Relaxed crystal structures

Zr5Sb3Se (P63/mcm), relaxed in r2SCAN+rVV10:
{"group": "P6_3/mcm", "cell": {"a": 8.534, "c": 6.088}, "sites": [["Zr", "4d", "1/3", "2/3", 0], ["Zr", "6g", 0.2629, 0, 0.25], ["Sb", "6g", 0.6054, 0, 0.25], ["Se", "2b", 0, 0, 0]]}

Zr5Sb3Se (P63/mcm), relaxed in PBEsol:
{"group": "P6_3/mcm", "cell": {"a": 8.452, "c": 6.069}, "sites": [["Zr", "4d", "1/3", "2/3", 0], ["Zr", "6g", 0.2605, 0, 0.25], ["Sb", "6g", 0.6045, 0, 0.25], ["Se", "2b", 0, 0, 0]]}

Dy2SbSe (Pmmn), relaxed in r2SCAN+rVV10:
{"group": "Pmmn", "origin": 2, "cell": {"a": 4.2, "b": 5.956, "c": 8.389}, "sites": [["Dy", "2a", 0.25, 0.25, 0.1168], ["Dy", "2a", 0.25, 0.25, 0.6341], ["Sb", "2b", 0.25, 0.75, 0.627], ["Se", "2b", 0.25, 0.75, 0.1216]]}

Dy2SbSe (R-3m), relaxed in r2SCAN+rVV10:
{"group": "R-3m", "cell": {"a": 4.206, "c": 20.5}, "sites": [["Dy", "6c", 0, 0, 0.2463], ["Sb", "3a", 0, 0, 0], ["Se", "3b", 0, 0, 0.5]]}

Ho5Sb4Se (I4/m), relaxed in r2SCAN+rVV10:
{"group": "I4/m", "cell": {"a": 9.558, "c": 6.055}, "sites": [["Ho", "2a", 0, 0, 0], ["Ho", "8h", 0.2052, 0.4003, 0], ["Sb", "8h", 0.0977, 0.7, 0], ["Se", "2b", 0, 0, 0.5]]}

ThSnSe (P4/nmm), no spin, relaxed in r2SCAN+rVV10:
{"group": "P4/nmm", "origin": 2, "cell": {"a": 4.184, "c": 9.028}, "sites": [["Th", "2c", 0.25, 0.25, 0.2879], ["Sn", "2a", 0.75, 0.25, 0], ["Se", "2c", 0.25, 0.25, 0.628]]}

ThSbSe (P4/nmm), relaxed in r2SCAN:
{"group": "P4/nmm", "origin": 2, "cell": {"a": 4.285, "c": 8.795}, "sites": [["Th", "2c", 0.25, 0.25, 0.2859], ["Sb", "2a", 0.75, 0.25, 0], ["Se", "2c", 0.25, 0.25, 0.6314]]}
